Relaxed point defects in NbBO4 (I41/amd)

Each is one defect in a periodic cell, named by the atoms that it adds and removes. Nearby atoms may have rearranged, and its site needn't be the most stable one. Unless it was free, the lattice is the bulk crystal's, which may come from another functional.

Nb in place of one O atom (B16Nb17O63, charge +4, atomic moments summing to 0.9 μB), loosely relaxed in r2SCAN:
96
Lattice="6.2382 -6.2382 5.4742 6.2382 6.2382 5.4742 -6.2382 -6.2382 5.4742" pbc="T T T"
O -1.079 -1.479 2.436
O 1.156 -1.538 2.478
B 0.041 -1.537 3.415
Nb 3.163 1.56 3.426
O 3.153 -2.671 3.822
O 3.13 -0.439 3.843
O -0.026 -2.663 4.324
O 0.022 -0.417 4.344
Nb -0.036 -4.687 4.776
B 3.126 -1.561 4.78
O -2.011 -4.695 5.223
O -4.234 -4.637 5.189
O 1.954 -4.58 5.159
O 4.239 1.538 5.212
O 2.01 1.561 5.223
O 4.202 -4.588 5.257
O 2.009 -1.561 5.724
O 4.244 -1.583 5.736
B 2.941 -4.523 6.133
Nb 0.001 -1.57 6.099
B -3.128 -4.663 6.164
Nb 6.243 -1.526 6.154
B 3.12 1.538 6.155
Nb 6.395 4.419 6.169
Nb 5.004 -5.948 6.609
O 0.027 -5.787 6.554
O 6.272 -3.668 6.559
O -0.017 -3.556 6.57
O 6.248 0.371 6.585
O 6.164 2.536 6.594
O -3.18 -5.776 7.106
O 2.992 -5.759 7.057
O -3.111 -3.556 7.109
O 3.011 -3.534 7.131
O 3.127 0.43 7.095
O 3.157 2.646 7.114
Nb -3.078 -7.784 7.523
B -0.015 -4.688 7.495
Nb 3.138 -1.531 7.521
B 6.221 1.46 7.546
Nb 3.035 -7.895 7.56
B 6.321 -4.184 7.799
O 1.094 -7.785 7.943
O -1.109 -7.736 7.933
O 5.136 -1.605 7.933
O 7.346 -1.634 7.941
O -1.107 -1.571 7.959
O 1.111 -1.578 7.957
O 5.117 -4.665 8.367
O -1.115 -4.693 8.455
O 1.089 -4.682 8.476
O 7.365 -4.58 8.517
O 5.116 1.47 8.48
O 7.337 1.532 8.458
B 0.001 -1.937 8.665
B -0.017 -7.724 8.864
Nb 3.018 -4.645 8.944
B 6.238 -1.576 8.901
Nb 3.152 1.531 8.9
Nb 9.318 1.568 8.855
O 3.132 -8.926 9.324
O 3.119 -6.686 9.287
O 3.168 -2.675 9.312
O 9.394 -2.666 9.322
O 3.118 -0.454 9.316
O 9.339 -0.431 9.329
O -0.02 -8.821 9.809
O 0.005 -6.651 9.83
O 0.01 -2.704 9.788
O 6.194 -2.71 9.834
O 6.271 -0.467 9.83
Nb 0.087 -10.735 10.084
B 3.127 -7.79 10.262
Nb -0.028 -4.742 10.261
Nb 6.245 -4.695 10.341
B 3.171 -1.567 10.257
B 9.326 -1.56 10.251
O 0.008 -0.169 10.528
O 1.981 -4.659 10.702
O 4.22 -4.703 10.66
O 1.998 -7.806 11.198
O 4.231 -7.775 11.209
O 2.076 -1.618 11.203
O 8.235 -1.62 11.205
O 4.271 -1.531 11.201
O 10.465 -1.511 11.241
B 3.124 -4.684 11.631
Nb 6.236 -1.555 11.614
O 6.231 -5.822 12.05
O 6.212 -3.579 12.068
O 3.107 -5.798 12.572
O 3.149 -3.573 12.575
Nb 3.103 -7.8 12.994
B 6.228 -4.714 12.973
O 5.136 -4.73 13.94
O 7.38 -4.716 13.878

Nb in place of one O atom (B16Nb17O63, charge +6, atomic moments summing to 0.9 μB), loosely relaxed in r2SCAN:
96
Lattice="6.2382 -6.2382 5.4742 6.2382 6.2382 5.4742 -6.2382 -6.2382 5.4742" pbc="T T T"
O -1.104 -1.386 2.431
O 1.126 -1.547 2.469
B 0.033 -1.519 3.437
Nb 3.173 1.561 3.424
O 3.176 -2.681 3.82
O 3.11 -0.442 3.838
O -0.07 -2.658 4.306
O 0.05 -0.411 4.352
Nb -0.029 -4.688 4.777
B 3.125 -1.566 4.778
O 1.949 -4.551 5.147
O -1.995 -4.721 5.223
O -4.211 -4.619 5.171
O 4.253 1.514 5.211
O 2.022 1.576 5.23
O 4.201 -4.67 5.273
O 2.006 -1.583 5.72
O 4.244 -1.576 5.732
B 2.9 -4.51 6.132
Nb -0.004 -1.577 6.1
B -3.107 -4.667 6.166
Nb 6.237 -1.523 6.162
B 3.134 1.523 6.151
Nb 6.411 4.378 6.19
O 6.244 -3.703 6.542
O 0.051 -5.793 6.551
O -0.024 -3.56 6.563
O 6.273 0.379 6.576
O 6.147 2.55 6.607
Nb 4.935 -5.882 6.677
O 2.973 -5.776 7.041
O -3.198 -5.783 7.1
O -3.086 -3.56 7.106
O 3.032 -3.547 7.134
O 3.12 0.423 7.095
O 3.209 2.642 7.106
Nb -3.064 -7.78 7.533
B -0.014 -4.688 7.485
Nb 3.131 -1.54 7.507
B 6.235 1.443 7.549
Nb 2.987 -7.937 7.564
B 6.36 -4.131 7.809
O 1.079 -7.811 7.943
O -1.114 -7.715 7.923
O 7.34 -1.667 7.937
O 5.132 -1.594 7.929
O -1.108 -1.56 7.955
O 1.11 -1.601 7.961
O -1.112 -4.703 8.447
O 5.16 -4.725 8.356
O 1.09 -4.665 8.475
O 7.389 -4.551 8.516
O 5.13 1.441 8.473
O 7.344 1.544 8.45
B -0.007 -1.941 8.66
Nb 9.32 1.562 8.842
B -0.036 -7.714 8.859
B 6.233 -1.578 8.896
Nb 3.194 1.509 8.899
Nb 3.004 -4.642 8.962
O 3.147 -8.937 9.324
O 3.088 -6.692 9.277
O 3.185 -2.681 9.311
O 9.431 -2.667 9.333
O 3.089 -0.459 9.315
O 9.305 -0.431 9.322
O -0.062 -8.821 9.81
O 0.02 -6.65 9.824
O -0.017 -2.674 9.812
O 6.165 -2.719 9.823
O 6.283 -0.469 9.825
Nb 0.16 -10.697 10.027
Nb -0.038 -4.749 10.239
B 3.166 -1.571 10.248
B 9.314 -1.552 10.24
B 3.122 -7.792 10.262
Nb 6.264 -4.692 10.355
O 4.218 -4.719 10.652
O 1.969 -4.631 10.712
O 0.019 -0.06 10.725
O 1.989 -7.832 11.194
O 4.226 -7.758 11.205
O 8.234 -1.651 11.203
O 2.049 -1.645 11.196
O 4.253 -1.518 11.201
O 10.476 -1.434 11.263
B 3.13 -4.684 11.631
Nb 6.222 -1.553 11.594
O 6.253 -5.825 12.048
O 6.186 -3.578 12.067
O 3.096 -5.798 12.567
O 3.166 -3.571 12.573
Nb 3.105 -7.807 12.992
B 6.223 -4.719 12.957
O 7.405 -4.674 13.848
O 5.16 -4.772 13.951

Nb in place of one B atom (B15Nb17O64, charge +2), loosely relaxed in r2SCAN:
96
Lattice="6.2382 -6.2382 5.4742 6.2382 6.2382 5.4742 -6.2382 -6.2382 5.4742" pbc="T T T"
O -1.103 -1.516 2.457
O 1.102 -1.511 2.458
B -0.001 -1.548 3.406
Nb 3.258 1.559 3.5
O 3.128 -2.666 3.845
O 3.143 -0.438 3.854
O 0.001 -2.663 4.352
O -0.006 -0.412 4.373
Nb 0 -4.68 4.792
B 3.126 -1.554 4.79
O -4.271 -4.687 5.211
O -2.018 -4.677 5.231
O 2.02 -4.681 5.231
O 4.274 -4.675 5.213
O 2.055 1.559 5.32
O 4.292 1.561 5.269
O 2.014 -1.549 5.735
O 4.241 -1.543 5.727
Nb 0 -1.593 6.135
Nb 6.237 -1.42 6.078
Nb 6.239 4.541 6.083
B -3.133 -4.681 6.177
B 3.135 -4.68 6.177
B 3.155 1.559 6.227
O 6.228 -5.973 6.311
O 6.257 -3.375 6.297
O 0 -5.789 6.552
O 0.003 -3.572 6.553
O 6.236 0.464 6.619
O 6.24 2.656 6.618
O -3.163 -5.784 7.124
O 3.17 -5.783 7.124
O -3.175 -3.577 7.124
O 3.168 -3.576 7.124
O 3.178 0.443 7.148
O 3.176 2.675 7.148
Nb -3.125 -7.792 7.527
Nb 3.126 -7.791 7.527
B 0.001 -4.68 7.487
Nb 6.237 -4.668 7.531
Nb 3.125 -1.567 7.528
B 6.238 1.56 7.568
O -1.116 -7.742 7.903
O 1.116 -7.74 7.905
O -1.116 -1.619 7.909
O 1.116 -1.616 7.909
O 5.135 -1.616 7.93
O 7.343 -1.607 7.93
O -1.096 -4.677 8.436
O 1.096 -4.681 8.437
O 5.13 1.561 8.502
O 7.347 1.558 8.502
O 7.539 -4.706 8.75
B -0.001 -7.761 8.825
O 4.938 -4.675 8.752
B 0 -1.595 8.83
B 6.239 -1.576 8.877
Nb 3.149 1.559 8.922
Nb 9.328 1.559 8.924
Nb 2.98 -4.68 8.974
O 3.108 -8.903 9.321
O 3.102 -6.677 9.329
O 3.096 -2.683 9.329
O 9.374 -2.683 9.328
O 3.113 -0.455 9.319
O 9.369 -0.455 9.32
O -0.001 -8.861 9.73
O 0 -0.493 9.736
O -0.002 -6.624 9.783
O 0.002 -2.732 9.788
O 6.244 -2.716 9.841
O 6.235 -0.461 9.822
Nb 0.001 -10.914 10.072
B 3.113 -7.792 10.266
Nb -0.002 -4.68 10.264
B 3.112 -1.567 10.264
B 9.364 -1.566 10.264
Nb 6.239 -4.683 10.454
O 1.944 -4.681 10.743
O 4.183 -4.681 10.797
O 1.997 -7.774 11.2
O 4.224 -7.791 11.211
O 1.996 -1.576 11.2
O 4.224 -1.573 11.207
O 8.253 -1.568 11.208
O 10.48 -1.582 11.2
Nb 6.239 -1.53 11.604
B 3.081 -4.68 11.701
O 6.237 -5.813 12.106
O 6.239 -3.548 12.104
O 3.062 -5.795 12.623
O 3.06 -3.564 12.622
Nb 3.113 -7.804 13.002
B 6.239 -4.679 13.001
O 5.106 -4.679 13.897
O 7.371 -4.68 13.897

Nb in place of one B atom (B15Nb17O64, charge +1, atomic moments summing to 0.9 μB), loosely relaxed in r2SCAN:
96
Lattice="6.2382 -6.2382 5.4742 6.2382 6.2382 5.4742 -6.2382 -6.2382 5.4742" pbc="T T T"
O -1.102 -1.51 2.456
O 1.105 -1.518 2.457
B 0.001 -1.548 3.403
Nb 3.222 1.558 3.503
O 3.125 -2.671 3.847
O 3.135 -0.449 3.855
O 0.001 -2.668 4.348
O -0.003 -0.421 4.375
Nb 0.002 -4.681 4.789
B 3.124 -1.559 4.79
O -4.249 -4.688 5.197
O -2.008 -4.677 5.232
O 2.018 -4.682 5.237
O 4.271 -4.674 5.22
O 2.047 1.558 5.33
O 4.274 1.563 5.263
O 2.013 -1.557 5.735
O 4.235 -1.552 5.725
Nb 0.001 -1.59 6.134
Nb 6.24 -1.438 6.068
Nb 6.241 4.561 6.073
B -3.128 -4.681 6.176
B 3.135 -4.68 6.183
B 3.152 1.559 6.224
O 6.262 -5.976 6.283
O 6.293 -3.374 6.272
O -0.003 -5.787 6.555
O 0.001 -3.574 6.555
O 6.231 0.462 6.611
O 6.236 2.659 6.612
O -3.157 -5.785 7.121
O 3.171 -5.782 7.131
O -3.17 -3.577 7.122
O 3.168 -3.578 7.131
O 3.18 0.441 7.146
O 3.177 2.676 7.147
Nb -3.128 -7.791 7.527
Nb 3.128 -7.79 7.526
B -0.007 -4.68 7.498
Nb 6.195 -4.667 7.52
Nb 3.128 -1.569 7.527
B 6.24 1.561 7.556
O -1.117 -7.738 7.901
O 1.118 -7.734 7.903
O -1.117 -1.624 7.904
O 1.118 -1.621 7.904
O 5.138 -1.622 7.927
O 7.343 -1.595 7.928
O -1.104 -4.676 8.443
O 1.092 -4.681 8.443
O 5.134 1.562 8.499
O 7.346 1.558 8.5
B -0.001 -7.758 8.823
O 4.926 -4.672 8.797
O 7.517 -4.704 8.753
B 0 -1.599 8.826
B 6.241 -1.575 8.875
Nb 3.154 1.559 8.919
Nb 9.331 1.559 8.927
Nb 2.985 -4.68 8.996
O 3.116 -8.906 9.319
O 3.107 -6.683 9.331
O 3.1 -2.676 9.331
O 9.364 -2.673 9.327
O 3.123 -0.454 9.317
O 9.368 -0.451 9.322
O -0.001 -8.862 9.714
O -0.001 -0.493 9.718
O -0.002 -6.634 9.785
O 0.003 -2.721 9.787
O 6.249 -2.705 9.842
O 6.234 -0.456 9.82
Nb 0.011 -10.917 10.082
B 3.118 -7.795 10.265
Nb -0.011 -4.677 10.265
B 3.118 -1.564 10.264
B 9.362 -1.563 10.264
Nb 6.236 -4.682 10.456
O 1.949 -4.681 10.75
O 4.179 -4.681 10.822
O 2.007 -7.777 11.198
O 4.229 -7.796 11.21
O 2.007 -1.572 11.199
O 4.229 -1.57 11.207
O 8.251 -1.559 11.209
O 10.474 -1.576 11.199
Nb 6.239 -1.534 11.605
B 3.074 -4.68 11.71
O 6.237 -5.816 12.11
O 6.24 -3.545 12.108
O 3.055 -5.797 12.632
O 3.053 -3.563 12.631
Nb 3.11 -7.807 13.002
B 6.239 -4.68 13.002
O 5.106 -4.678 13.9
O 7.376 -4.68 13.894

B in place of one O atom (B17Nb16O63, charge +1), loosely relaxed in r2SCAN:
96
Lattice="6.2382 -6.2382 5.4742 6.2382 6.2382 5.4742 -6.2382 -6.2382 5.4742" pbc="T T T"
O 1.118 -1.481 2.436
O -1.071 -1.16 2.409
B 0.079 -1.447 3.422
Nb 3.075 1.556 3.406
O 3.064 -2.678 3.832
O 3.132 -0.452 3.844
O -0.047 -2.613 4.288
O 0.033 -0.385 4.388
Nb -0.004 -4.656 4.786
B 3.109 -1.571 4.782
O 4.261 -4.546 5.148
O -4.258 -4.751 5.229
O -2.02 -4.657 5.205
O 2.003 1.554 5.219
O 4.216 1.556 5.193
O 2.048 -4.78 5.264
O 2 -1.563 5.729
O 4.225 -1.612 5.735
B 3.216 -4.631 6.125
Nb -0.009 -1.537 6.14
B 3.122 1.532 6.144
Nb 6.259 4.602 6.055
B -3.128 -4.686 6.162
Nb 6.235 -1.611 6.166
O -0.05 -5.773 6.563
O 6.225 -3.681 6.56
O 0.017 -3.547 6.555
O 6.209 0.411 6.58
O 6.18 2.633 6.594
O 3.697 -5.807 7.034
B 5.234 -6.087 7.105
O -3.098 -5.792 7.109
O -3.152 -3.567 7.093
O 3.08 -3.604 7.119
O 3.135 0.43 7.096
O 3.113 2.65 7.118
Nb 3.062 -7.871 7.507
Nb -3.12 -7.797 7.527
B -0.012 -4.668 7.518
Nb 3.115 -1.575 7.516
B 6.208 1.522 7.528
B 6.078 -4.671 7.628
O 1.112 -7.747 7.945
O -1.117 -1.573 7.927
O 1.111 -1.524 7.92
O 7.346 -1.546 7.939
O -1.117 -7.821 7.956
O 5.124 -1.617 7.958
O 1.129 -4.755 8.431
O -1.119 -4.656 8.466
O 7.289 -4.718 8.476
O 5.108 1.543 8.485
O 7.333 1.546 8.489
O 5.069 -4.325 8.652
B -0.014 -7.806 8.908
B 0.003 -1.573 8.854
B 6.247 -1.544 8.899
Nb 3.114 1.524 8.906
Nb 9.341 1.55 8.891
Nb 3.105 -4.643 8.962
O 3.146 -8.906 9.299
O 3.112 -6.677 9.276
O 3.038 -2.658 9.329
O 9.285 -2.679 9.299
O 3.156 -0.451 9.304
O 9.418 -0.458 9.327
O 0.035 -8.929 9.834
O 0.037 -2.705 9.77
O -0.016 -0.44 9.816
O 6.208 -0.416 9.834
O -0.032 -6.707 9.856
O 6.334 -2.618 9.886
Nb -0.003 -10.95 10.219
B 3.115 -7.782 10.249
Nb -0.029 -4.712 10.253
Nb 6.237 -4.614 10.315
B 9.352 -1.584 10.259
B 3.115 -1.547 10.263
O 1.97 -4.694 10.702
O 4.199 -4.667 10.746
O 2.001 -7.798 11.195
O 4.223 -7.77 11.195
O 10.442 -1.74 11.201
O 4.233 -1.589 11.202
O 2.016 -1.492 11.201
O 8.244 -1.469 11.23
Nb 6.214 -1.519 11.63
B 3.077 -4.683 11.661
O 6.217 -5.776 12.061
O 6.274 -3.535 12.076
O 3.083 -5.796 12.597
O 3.055 -3.563 12.589
Nb 3.114 -7.804 12.996
B 6.236 -4.667 12.999
O 5.116 -4.652 13.92
O 7.36 -4.691 13.933

B in place of one O atom (B17Nb16O63, charge +3), loosely relaxed in r2SCAN:
96
Lattice="6.2382 -6.2382 5.4742 6.2382 6.2382 5.4742 -6.2382 -6.2382 5.4742" pbc="T T T"
O 1.081 -1.462 2.431
O -1.154 -1.168 2.467
Nb 3.197 1.56 3.417
B 0.092 -1.47 3.458
O 3.072 -2.675 3.818
O 3.114 -0.444 3.847
O -0.039 -2.626 4.297
O 0.1 -0.398 4.406
Nb 0.012 -4.678 4.77
B 3.113 -1.573 4.779
O -4.25 -4.748 5.247
O -2.002 -4.689 5.204
O 2.044 -4.745 5.24
O 4.276 -4.574 5.174
O 4.261 1.547 5.216
O 2.041 1.561 5.224
O 2.009 -1.591 5.739
O 4.235 -1.597 5.721
B 3.186 -4.627 6.1
Nb 6.249 -1.515 6.14
Nb 6.235 4.666 6.096
B -3.105 -4.688 6.166
Nb 0.003 -1.568 6.159
B 3.151 1.52 6.159
O -0.01 -5.796 6.56
O 0.025 -3.568 6.551
O 6.295 -3.604 6.56
O 6.253 0.463 6.574
O 6.204 2.698 6.607
O 3.512 -5.861 7.03
O -3.089 -5.79 7.123
O -3.089 -3.564 7.093
O 3.123 -3.624 7.127
O 3.141 0.421 7.104
O 3.15 2.632 7.124
B 4.961 -6.057 7.354
Nb 3.003 -7.923 7.516
Nb -3.124 -7.798 7.527
B 0.006 -4.683 7.493
Nb 3.128 -1.57 7.503
B 6.236 1.568 7.537
B 6.381 -4.349 7.663
O -1.125 -7.801 7.943
O 1.087 -7.772 7.931
O -1.099 -1.553 7.939
O 1.127 -1.555 7.944
O 5.134 -1.585 7.918
O 7.354 -1.57 7.937
O 5.198 -4.914 8.273
O 1.144 -4.732 8.439
O -1.075 -4.656 8.466
O 7.403 -4.608 8.483
O 5.129 1.539 8.481
O 7.357 1.565 8.477
B -0.03 -7.79 8.9
Nb 3.046 -4.658 8.931
B 0.013 -1.563 8.873
B 6.237 -1.564 8.876
Nb 3.133 1.51 8.919
Nb 9.363 1.552 8.876
O 3.132 -8.921 9.316
O 3.067 -6.681 9.275
O 3.133 -2.693 9.319
O 9.35 -2.686 9.297
O 3.132 -0.47 9.304
O 9.398 -0.454 9.322
O 0.016 -8.897 9.843
O -0.012 -6.666 9.832
O 0.031 -2.678 9.81
O 6.186 -2.72 9.802
O 6.234 -0.463 9.831
O -0.001 -0.428 9.853
Nb 0.009 -10.922 10.227
B 9.36 -1.585 10.25
B 3.119 -7.786 10.254
Nb 0 -4.665 10.275
B 3.117 -1.564 10.26
Nb 6.303 -4.677 10.352
O 4.254 -4.694 10.64
O 2.006 -4.659 10.7
O 2.013 -7.795 11.205
O 4.245 -7.758 11.186
O 10.459 -1.671 11.214
O 4.226 -1.566 11.203
O 8.226 -1.571 11.196
O 2 -1.536 11.196
B 3.145 -4.678 11.63
Nb 6.197 -1.55 11.605
O 6.265 -5.784 12.078
O 6.271 -3.557 12.065
O 3.139 -5.788 12.57
O 3.139 -3.564 12.563
Nb 3.129 -7.798 12.991
B 6.259 -4.671 13.019
O 5.142 -4.665 13.937
O 7.375 -4.674 13.952

B in place of one O atom (B17Nb16O63, charge +5), loosely relaxed in r2SCAN:
96
Lattice="6.2382 -6.2382 5.4742 6.2382 6.2382 5.4742 -6.2382 -6.2382 5.4742" pbc="T T T"
O 0.216 0.136 1.37
O -1.064 -1.427 2.502
Nb 3.192 1.577 3.418
B -0.316 -1.663 3.666
O 3.028 -2.664 3.805
O 3.028 -0.465 3.81
O 0.187 -0.382 3.898
O 0.009 -2.69 4.381
Nb 0.027 -4.76 4.796
B 3.075 -1.565 4.788
O -4.248 -4.693 5.226
O -1.991 -4.725 5.216
O 2.036 -4.674 5.213
O 4.293 -4.736 5.22
O 2.046 1.546 5.227
O 4.28 1.539 5.222
O 1.965 -1.554 5.746
O 4.218 -1.572 5.705
Nb 6.21 4.531 5.988
Nb 6.243 -1.534 6.138
B -3.107 -4.694 6.163
B 3.151 -4.704 6.155
B 3.167 1.533 6.176
Nb 0.024 -1.638 6.279
O 6.236 -3.573 6.534
O 0.031 -5.835 6.582
O 0.006 -3.608 6.601
O 6.263 0.448 6.58
O 6.288 2.716 6.67
O -3.158 -5.798 7.13
O 3.128 -5.827 7.102
O -3.047 -3.567 7.092
O 3.166 -3.592 7.119
O 3.149 0.423 7.121
O 3.177 2.655 7.115
Nb -2.985 -7.81 7.548
Nb 3.016 -7.841 7.515
B 0.008 -4.727 7.526
Nb 3.144 -1.569 7.531
B 6.383 -4.29 7.64
B 6.266 1.523 7.563
O -1.09 -7.799 7.948
O 1.105 -7.831 7.94
O 5.135 -1.565 7.927
O 7.352 -1.601 7.933
B 5.754 -6.237 8.049
O 1.129 -1.593 7.977
O -1.1 -1.545 7.961
O 5.209 -4.912 8.337
O -1.089 -4.751 8.477
O 1.119 -4.72 8.479
O 7.395 -4.396 8.52
O 5.153 1.528 8.493
O 7.374 1.528 8.491
B 0.023 -7.824 8.908
Nb 3.057 -4.682 8.889
B 0.009 -1.554 8.88
B 6.24 -1.56 8.867
Nb 3.146 1.523 8.913
Nb 9.38 1.523 8.89
O 3.171 -8.92 9.304
O 3.138 -6.7 9.288
O 3.134 -2.696 9.335
O 9.408 -2.68 9.306
O 3.076 -0.478 9.343
O 9.343 -0.464 9.307
O 0.003 -8.929 9.829
O 0.031 -6.704 9.833
O -0.013 -2.722 9.778
O 6.152 -2.693 9.833
O 0.028 -0.461 9.842
O 6.265 -0.474 9.83
Nb 0.028 -10.919 10.205
B 9.352 -1.576 10.246
B 3.142 -7.805 10.255
Nb 0.024 -4.738 10.269
Nb 6.309 -4.603 10.349
B 3.115 -1.586 10.291
O 4.273 -4.72 10.632
O 2.015 -4.674 10.697
O 2.036 -7.821 11.203
O 4.317 -7.752 11.159
O 8.221 -1.621 11.179
O 10.464 -1.564 11.216
O 4.251 -1.549 11.205
O 1.995 -1.626 11.318
B 3.161 -4.693 11.623
Nb 6.239 -1.558 11.607
O 6.278 -5.829 12.002
O 6.255 -3.576 12.074
O 3.15 -5.807 12.566
O 3.173 -3.582 12.581
Nb 3.12 -7.802 12.984
B 6.263 -4.722 12.994
O 5.156 -4.719 13.933
O 7.373 -4.703 13.931

B in place of one O atom (B17Nb16O63, charge -1, atomic moments summing to 1.6 μB), loosely relaxed in r2SCAN:
96
Lattice="6.2382 -6.2382 5.4742 6.2382 6.2382 5.4742 -6.2382 -6.2382 5.4742" pbc="T T T"
O -1.123 -1.556 2.469
O 1.124 -1.556 2.469
B 0 -1.546 3.397
Nb 3.118 1.56 3.431
O 3.119 -2.678 3.844
O 3.113 -0.447 3.841
O 0 -0.419 4.34
O 0 -2.662 4.351
Nb 0.001 -4.671 4.79
B 3.119 -1.559 4.783
O -4.234 -4.678 5.22
O -2.009 -4.69 5.218
O 2.009 -4.691 5.218
O 4.235 -4.678 5.221
O 4.234 1.548 5.212
O 2.014 1.556 5.232
O 2.006 -1.556 5.724
O 4.229 -1.559 5.733
Nb 0.002 -1.551 6.132
Nb 6.238 -1.555 6.146
Nb 6.238 4.588 6.069
B -3.125 -4.68 6.163
B 3.126 -4.68 6.164
B 3.128 1.551 6.167
O 0 -5.782 6.575
O 0.001 -3.559 6.573
O 6.239 -3.51 6.577
O 6.239 0.414 6.59
O 6.24 2.609 6.595
B 6.24 -5.911 6.752
O -3.165 -5.785 7.113
O 3.165 -5.785 7.114
O -3.108 -3.563 7.102
O 3.108 -3.563 7.102
O 3.135 0.438 7.107
O 3.124 2.66 7.112
Nb -3.135 -7.805 7.522
Nb 3.134 -7.805 7.519
B 0.001 -4.674 7.526
Nb 3.123 -1.562 7.521
B 6.239 1.522 7.534
B 6.239 -4.531 7.6
O -1.115 -1.563 7.913
O 1.116 -1.562 7.913
O -1.115 -7.792 7.951
O 1.116 -7.791 7.952
O 5.124 -1.561 7.959
O 7.353 -1.561 7.96
O -1.117 -4.697 8.46
O 1.118 -4.697 8.46
O 5.111 -4.508 8.54
O 7.366 -4.507 8.541
O 5.125 1.538 8.484
O 7.353 1.538 8.485
B 0 -7.804 8.895
Nb 3.12 -4.677 8.903
B 0 -1.574 8.852
B 6.238 -1.548 8.903
Nb 3.115 1.555 8.897
Nb 9.363 1.556 8.899
O 3.121 -8.917 9.318
O 3.128 -6.686 9.315
O 3.116 -2.67 9.311
O 9.362 -2.67 9.311
O 3.122 -0.45 9.315
O 9.356 -0.45 9.315
O 0 -2.728 9.749
O 0 -8.907 9.838
O 0 -6.682 9.834
O 0 -0.47 9.781
O 6.238 -0.432 9.847
O 6.238 -2.64 9.881
Nb -0.001 -10.944 10.25
B 3.121 -7.798 10.257
Nb 0.001 -4.694 10.259
Nb 6.24 -4.649 10.295
B 3.13 -1.565 10.263
B 9.348 -1.565 10.262
O 2.005 -4.691 10.685
O 4.226 -4.682 10.706
O 2.011 -7.796 11.207
O 4.234 -7.795 11.198
O 2.036 -1.59 11.197
O 4.243 -1.553 11.212
O 8.234 -1.552 11.212
O 10.442 -1.59 11.197
B 3.111 -4.688 11.64
Nb 6.24 -1.541 11.652
O 6.239 -5.795 12.051
O 6.24 -3.564 12.072
O 3.104 -5.8 12.581
O 3.115 -3.579 12.585
Nb 3.115 -7.8 12.997
B 6.239 -4.689 13.008
O 5.115 -4.7 13.931
O 7.363 -4.701 13.932

B in place of one O atom (B17Nb16O63, charge -3), loosely relaxed in r2SCAN:
96
Lattice="6.2382 -6.2382 5.4742 6.2382 6.2382 5.4742 -6.2382 -6.2382 5.4742" pbc="T T T"
O -1.138 -1.593 2.486
O 1.138 -1.593 2.487
B 0 -1.552 3.386
Nb 3.113 1.561 3.429
O 3.122 -2.673 3.843
O 3.114 -0.446 3.843
O 0 -0.423 4.333
O -0.001 -2.664 4.358
Nb 0.001 -4.675 4.779
B 3.12 -1.558 4.781
O -1.995 -4.699 5.222
O 1.994 -4.7 5.221
O -4.201 -4.624 5.212
O 4.203 -4.624 5.212
O 4.224 1.542 5.211
O 2.01 1.551 5.234
O 2.005 -1.557 5.718
O 4.221 -1.552 5.736
Nb 0.002 -1.558 6.125
Nb 6.238 -1.553 6.138
Nb 6.239 4.707 6.1
B -3.119 -4.673 6.161
B 3.119 -4.673 6.159
B 3.125 1.547 6.168
O 0 -5.789 6.576
O 0.001 -3.569 6.57
O 6.241 -3.461 6.615
O 6.239 0.426 6.597
O 6.24 2.632 6.584
B 6.24 -5.862 6.671
O -3.171 -5.781 7.109
O 3.173 -5.78 7.108
O -3.102 -3.561 7.108
O 3.101 -3.562 7.106
O 3.135 0.432 7.103
O 3.111 2.655 7.108
Nb -3.151 -7.806 7.517
Nb 3.15 -7.805 7.518
B 0.001 -4.684 7.528
Nb 3.121 -1.559 7.524
B 6.239 1.553 7.519
B 6.24 -4.544 7.582
O -1.116 -1.598 7.898
O 1.117 -1.598 7.899
O -1.113 -7.795 7.954
O 1.114 -7.793 7.955
O 5.122 -1.548 7.969
O 7.355 -1.546 7.969
O -1.121 -4.703 8.453
O 1.122 -4.704 8.453
O 5.112 -4.518 8.542
O 7.367 -4.519 8.543
O 5.124 1.554 8.479
O 7.354 1.554 8.479
B 0 -7.808 8.911
Nb 3.129 -4.677 8.9
B 0 -1.61 8.851
B 6.239 -1.547 8.904
Nb 3.099 1.566 8.896
Nb 9.379 1.566 8.9
O 3.118 -8.91 9.319
O 3.126 -6.684 9.319
O 3.12 -2.668 9.315
O 9.358 -2.668 9.313
O 3.115 -0.45 9.317
O 9.364 -0.449 9.315
O 0 -2.757 9.735
O 0 -0.505 9.725
O 0 -6.667 9.831
O 0 -8.894 9.856
O 6.239 -2.645 9.882
O 6.238 -0.437 9.852
Nb -0.002 -11.012 10.339
B 3.119 -7.796 10.257
Nb -0.001 -4.664 10.267
Nb 6.239 -4.658 10.291
B 3.131 -1.562 10.269
B 9.348 -1.562 10.266
O 2.015 -4.697 10.684
O 4.229 -4.687 10.708
O 2.017 -7.789 11.211
O 4.235 -7.796 11.194
O 2.047 -1.59 11.197
O 4.251 -1.55 11.211
O 10.43 -1.591 11.196
O 8.227 -1.55 11.209
B 3.114 -4.691 11.641
Nb 6.24 -1.553 11.661
O 6.239 -5.809 12.052
O 6.239 -3.578 12.079
O 3.103 -5.806 12.578
O 3.127 -3.585 12.582
Nb 3.117 -7.797 12.998
B 6.239 -4.704 13.033
O 5.106 -4.723 13.929
O 7.371 -4.724 13.931
